Relaxed structures: In0.625Al0.1875Ga0.1875As0.875P0.125/InP on InP(001)

Each layer is strained to the substrate's lattice, and an alloy is one quasirandom cell.

Bulk In0.625Al0.1875Ga0.1875As0.875P0.125, strained in its (001) plane (3 Al, 14 As, 3 Ga, 10 In and 2 P atoms), relaxed in r2SCAN+rVV10:
32
Lattice="8.3226 0 0 0 8.3226 0 0 0 11.8145" pbc="T T T"
In 0.044 4.208 0.695
In 4.131 4.191 0.687
In 0.03 8.282 0.686
Al 4.135 8.282 0.677
As 6.138 8.311 2.082
As 6.235 4.168 2.203
As 2.189 8.208 2.2
As 2.106 4.276 2.319
In 6.201 2.04 3.696
In 2.12 2.052 3.71
Ga 2.157 6.275 3.739
In 6.165 6.281 3.727
As 0.1 6.25 5.09
As 8.313 2.089 5.213
P 4.055 6.338 5.203
As 4.167 1.988 5.333
In 4.162 4.245 6.695
In 8.319 4.213 6.739
Al 4.122 8.239 6.657
In 0.035 8.287 6.7
As 6.133 8.203 8.081
P 6.219 4.276 8.195
As 2.189 8.316 8.196
As 2.105 4.163 8.306
Ga 6.205 6.23 9.545
Al 2.119 2.048 9.6
In 6.197 2.086 9.551
Ga 2.113 6.271 9.595
As 8.312 6.25 10.866
As 0.096 2.078 10.975
As 4.17 6.326 10.981
As 4.057 1.982 11.091

A superlattice of the two layers (4 Al, 21 As, 4 Ga, 40 In and 27 P atoms), relaxed in r2SCAN:
96
Lattice="8.3226 0 0 0 8.3226 0 0 0 35.3797" pbc="T T T"
In 4.146 4.181 0.704
In 0.033 8.3 0.736
Al 4.14 8.307 0.695
In 0.032 4.195 0.768
As 6.133 8.317 2.116
As 2.201 8.234 2.225
As 6.22 4.174 2.255
As 2.122 4.269 2.341
In 6.196 2.038 3.729
In 2.124 2.059 3.746
Ga 2.168 6.284 3.746
In 6.165 6.293 3.76
As 0.11 6.255 5.103
As 8.313 2.094 5.236
P 4.052 6.343 5.226
As 4.168 1.991 5.365
In 4.16 4.249 6.714
Al 4.122 8.241 6.676
In 0.039 8.29 6.717
In 8.322 4.22 6.754
As 6.133 8.203 8.09
P 6.219 4.276 8.208
As 2.192 8.317 8.208
As 2.104 4.162 8.322
Al 2.12 2.044 9.61
In 6.193 2.084 9.561
Ga 6.201 6.23 9.552
Ga 2.114 6.273 9.603
As 8.31 6.259 10.859
As 0.096 2.065 10.974
As 4.169 6.324 10.99
As 4.054 1.98 11.104
In 0.048 4.21 12.477
In 4.127 4.191 12.511
In 0.028 8.274 12.509
Al 4.136 8.276 12.5
As 6.137 8.301 13.907
As 6.256 4.165 13.99
As 2.188 8.188 14.016
As 2.081 4.278 14.12
In 2.097 2.047 15.489
In 6.224 2.05 15.491
In 6.183 6.256 15.534
Ga 2.145 6.259 15.567
As 0.092 6.266 16.941
As 8.322 2.054 17.028
P 4.067 6.243 16.979
As 4.16 2.072 17.064
In 0.016 4.185 18.531
In 4.138 4.219 18.536
In 4.139 8.257 18.548
In 0.015 8.295 18.581
P 2.077 4.172 20.028
P 6.239 4.189 19.986
P 2.087 8.309 20.048
P 6.23 8.293 20.008
In 6.231 2.085 21.443
In 2.087 2.085 21.487
In 2.077 6.235 21.515
In 6.242 6.235 21.501
P 4.171 2.082 22.947
P 8.31 2.081 22.93
P 4.163 6.239 22.969
P 8.317 6.239 22.969
In 4.164 0.004 24.425
In 8.319 0.009 24.417
In 4.164 4.156 24.426
In 8.318 4.15 24.418
P 2.076 0.003 25.889
P 6.245 0.002 25.893
P 2.077 4.158 25.885
P 6.244 4.159 25.889
In 2.077 2.084 27.358
In 6.246 2.084 27.357
In 2.077 6.239 27.356
In 6.246 6.239 27.355
P 4.163 2.085 28.814
P 8.322 2.094 28.829
P 4.164 6.24 28.819
P 8.32 6.231 28.834
In 4.168 0.006 30.276
In 8.318 0.005 30.277
In 4.168 4.158 30.287
In 8.318 4.159 30.325
P 2.081 0.008 31.727
P 6.244 0.015 31.748
P 2.101 4.159 31.769
P 6.223 4.151 31.791
In 2.094 2.065 33.221
In 2.1 6.263 33.201
In 6.226 6.264 33.216
In 6.23 2.063 33.266
P 0.008 6.239 34.639
P 0.023 2.094 34.697
P 4.156 6.35 34.709
P 4.138 1.979 34.75
